Relaxed surfaces of ScIrAl5 (P4/mmm)

Miller indices refer to the conventional cell with roughly a = 4.2 Å, c = 6.8 Å. A slab's termination, or an adsorbate's site, needn't be the most stable one. Unless it was free, the lattice is the bulk crystal's, which may come from another functional.

A (112) slab (20 Al, 4 Ir and 4 Sc atoms), relaxed in RPBE:
28
Lattice="6.0266 0 0 0 9.0834 0 0 0 22.0931" pbc="T T F"
Al 1.459 2.594 7.373
Al 4.567 2.594 7.373
Al 3.013 5.133 7.575
Sc 0 5.116 7.743
Al 1.555 7.645 7.711
Al 4.472 7.645 7.711
Ir 3.013 0.659 7.792
Al 1.46 0.549 9.657
Al 4.566 0.549 9.657
Al 0 3.103 9.946
Ir 0 7.564 9.879
Sc 3.013 3.063 9.979
Al 1.579 5.612 10.123
Al 4.448 5.612 10.123
Al 1.435 7.644 11.97
Al 4.592 7.644 11.97
Sc 0 1.11 12.114
Al 3.013 1.07 12.147
Ir 3.013 5.692 12.215
Al 1.553 3.623 12.436
Al 4.474 3.623 12.436
Ir 0 3.514 14.301
Sc 3.013 8.14 14.35
Al 1.458 5.611 14.382
Al 4.568 5.611 14.382
Al 0 8.123 14.518
Al 1.554 1.579 14.72
Al 4.473 1.579 14.72

A (112) slab with Cl added as an adsorbate (20 Al, 1 Cl, 4 Ir and 4 Sc atoms), relaxed in RPBE with the first 14 atoms held:
29
Lattice="6.0266 0 0 0 9.0834 0 0 0 22.0931" pbc="T T F"
Al 1.459 2.594 6.123
Al 4.567 2.594 6.123
Al 3.013 5.133 6.325
Ir 3.013 0.659 6.542
Sc 0 5.116 6.493
Al 1.555 7.645 6.461
Al 4.472 7.645 6.461
Al 1.46 0.549 8.407
Al 4.566 0.549 8.407
Ir 0 7.564 8.629
Al 0 3.103 8.696
Sc 3.013 3.063 8.729
Al 1.579 5.612 8.873
Al 4.448 5.612 8.873
Al 1.47 7.693 10.682
Al 4.61 7.653 10.731
Sc 0.01 1.126 10.842
Al 3.03 1.066 10.889
Al 4.47 3.603 11.14
Ir 3.007 5.72 11.06
Al 1.591 3.587 11.173
Ir 6.018 3.455 13.015
Al 1.282 5.616 12.983
Al 4.548 5.483 13.122
Sc 3.017 8.12 13.135
Al 0.029 8.207 13.156
Al 1.561 1.549 13.463
Al 4.467 1.548 13.474
Cl 3.253 6.245 14.99
